Relaxed structures from a DFT study of Ti(HI)NI3 adsorbed on N/Ti-terminated TiN(100)

They can include metastable forms and reference structures, such as a clean host or a free molecule. Learned potentials proposed many of the starting structures, and made any amorphous part.

A slab (HI4N49Ti49), relaxed in rev-vdW-DF2 with the first 48 atoms held:
103
Lattice="10.7848 0 0 -4.148 9.9552 0 0 0 25" pbc="T T F"
N 0.01 0 6
Ti 2.084 0.415 6
N 4.158 0.83 6
Ti 6.232 1.244 6
N 8.306 1.659 6
Ti -0.405 2.074 6
N 1.669 2.489 6
Ti 3.743 2.904 6
N 5.817 3.318 6
Ti 7.891 3.733 6
N -0.82 4.148 6
Ti 1.254 4.563 6
N 3.328 4.978 6
Ti 5.402 5.392 6
N 7.476 5.807 6
Ti -1.234 6.222 6
N 0.84 6.637 6
Ti 2.914 7.052 6
N 4.988 7.466 6
Ti 7.062 7.881 6
N -1.649 8.296 6
Ti 0.425 8.711 6
N 2.499 9.126 6
Ti 4.573 9.54 6
Ti 0.01 0 8.115
N 2.084 0.415 8.115
Ti 4.158 0.83 8.115
N 6.232 1.244 8.115
Ti 8.306 1.659 8.115
N -0.405 2.074 8.115
Ti 1.669 2.489 8.115
N 3.743 2.904 8.115
Ti 5.817 3.318 8.115
N 7.891 3.733 8.115
Ti -0.82 4.148 8.115
N 1.254 4.563 8.115
Ti 3.328 4.978 8.115
N 5.402 5.392 8.115
Ti 7.476 5.807 8.115
N -1.234 6.222 8.115
Ti 0.84 6.637 8.115
N 2.914 7.052 8.115
Ti 4.988 7.466 8.115
N 7.062 7.881 8.115
Ti -1.649 8.296 8.115
N 0.425 8.711 8.115
Ti 2.499 9.126 8.115
N 4.573 9.54 8.115
N 0.008 0.004 10.238
Ti 2.076 0.421 10.213
N 4.159 0.829 10.243
Ti 6.244 1.288 10.225
Ti -0.44 2.098 10.227
N 1.669 2.489 10.246
Ti 3.774 2.911 10.21
Ti 1.227 4.556 10.219
N 3.329 4.978 10.239
Ti 5.439 5.351 10.223
Ti -1.252 6.197 10.23
N 0.836 6.636 10.243
Ti 2.918 7.046 10.212
N 4.988 7.46 10.24
Ti 7.063 7.861 10.216
N -1.648 8.295 10.242
Ti 0.426 8.707 10.219
N 2.496 9.13 10.246
Ti 4.568 9.563 10.215
N 8.302 1.669 10.259
N 5.828 3.319 10.272
N -0.835 4.147 10.268
N 7.479 5.798 10.259
Ti 7.886 3.732 10.381
Ti 4.148 0.815 12.232
Ti 1.665 2.477 12.238
Ti 3.313 4.987 12.226
Ti 0.841 6.648 12.243
Ti 4.974 7.474 12.228
Ti -1.639 8.309 12.235
Ti 2.487 9.109 12.239
Ti -4.126 9.951 12.226
N 6.21 1.214 12.317
N -0.391 2.062 12.335
N 3.714 2.896 12.342
N 1.287 4.569 12.316
N 5.376 5.409 12.312
Ti 7.47 5.881 12.348
N -1.225 6.246 12.339
N 7.055 7.917 12.305
N 4.579 9.503 12.305
N 2.082 0.416 12.376
Ti 8.325 1.588 12.352
Ti -0.737 4.169 12.364
N 2.914 7.05 12.374
N 0.423 8.714 12.378
N 7.899 3.736 12.549
Ti 5.743 3.304 12.603
N 5.944 3.34 14.437
Ti 7.647 3.683 14.611
I 8.334 1.03 15.18
I -0.236 4.279 15.202
I 7.242 6.418 15.185
I 7.224 3.857 17.782
H 7.41 2.333 18.349

A slab (HI4N49Ti49), relaxed in rev-vdW-DF2 with the first 48 atoms held:
103
Lattice="10.7848 0 0 -4.148 9.9552 0 0 0 25" pbc="T T F"
N 0.01 0 6
Ti 2.084 0.415 6
N 4.158 0.83 6
Ti 6.232 1.244 6
N 8.306 1.659 6
Ti -0.405 2.074 6
N 1.669 2.489 6
Ti 3.743 2.904 6
N 5.817 3.318 6
Ti 7.891 3.733 6
N -0.82 4.148 6
Ti 1.254 4.563 6
N 3.328 4.978 6
Ti 5.402 5.392 6
N 7.476 5.807 6
Ti -1.234 6.222 6
N 0.84 6.637 6
Ti 2.914 7.052 6
N 4.988 7.466 6
Ti 7.062 7.881 6
N -1.649 8.296 6
Ti 0.425 8.711 6
N 2.499 9.126 6
Ti 4.573 9.54 6
Ti 0.01 0 8.115
N 2.084 0.415 8.115
Ti 4.158 0.83 8.115
N 6.232 1.244 8.115
Ti 8.306 1.659 8.115
N -0.405 2.074 8.115
Ti 1.669 2.489 8.115
N 3.743 2.904 8.115
Ti 5.817 3.318 8.115
N 7.891 3.733 8.115
Ti -0.82 4.148 8.115
N 1.254 4.563 8.115
Ti 3.328 4.978 8.115
N 5.402 5.392 8.115
Ti 7.476 5.807 8.115
N -1.234 6.222 8.115
Ti 0.84 6.637 8.115
N 2.914 7.052 8.115
Ti 4.988 7.466 8.115
N 7.062 7.881 8.115
Ti -1.649 8.296 8.115
N 0.425 8.711 8.115
Ti 2.499 9.126 8.115
N 4.573 9.54 8.115
Ti 2.086 0.386 10.214
N 4.16 0.824 10.246
Ti 6.234 1.253 10.223
N 8.306 1.661 10.242
Ti -0.408 2.088 10.217
N 1.669 2.495 10.242
Ti 3.742 2.913 10.213
N 5.82 3.319 10.24
Ti 7.906 3.745 10.229
Ti 1.223 4.604 10.222
N 3.324 4.979 10.239
Ti 5.416 5.391 10.222
Ti 2.876 7.04 10.208
N 4.987 7.467 10.24
Ti 7.096 7.87 10.225
Ti 0.407 8.667 10.225
N 2.496 9.128 10.243
Ti 4.584 9.545 10.215
N -4.135 9.952 10.239
N -0.821 4.154 10.258
N 7.489 5.808 10.262
Ti -1.217 6.228 10.331
N 0.831 6.637 10.274
N -1.646 8.287 10.258
Ti 4.162 0.842 12.236
Ti 8.305 1.652 12.239
Ti 1.677 2.482 12.225
Ti 5.813 3.309 12.238
Ti 3.337 4.971 12.227
Ti 4.986 7.482 12.218
Ti 2.504 9.139 12.232
Ti -4.14 9.954 12.232
N 2.081 0.447 12.298
N -0.394 2.045 12.304
N 7.877 3.719 12.336
Ti -0.816 4.112 12.347
N 1.276 4.545 12.324
N 5.385 5.395 12.346
Ti 7.429 5.789 12.299
N 2.944 7.061 12.332
N 7.041 7.877 12.344
N 0.441 8.74 12.325
N 6.232 1.243 12.379
N 3.741 2.904 12.376
Ti -1.662 8.326 12.356
N 4.574 9.538 12.377
N -1.247 6.216 12.581
Ti 0.897 6.651 12.597
N 0.859 6.649 14.454
Ti -0.758 6.339 14.942
I -0.813 3.527 15.166
I -1.882 8.882 15.152
I 6.828 5.192 15.45
H 5.542 6.226 15.442
I -0.525 6.373 17.63
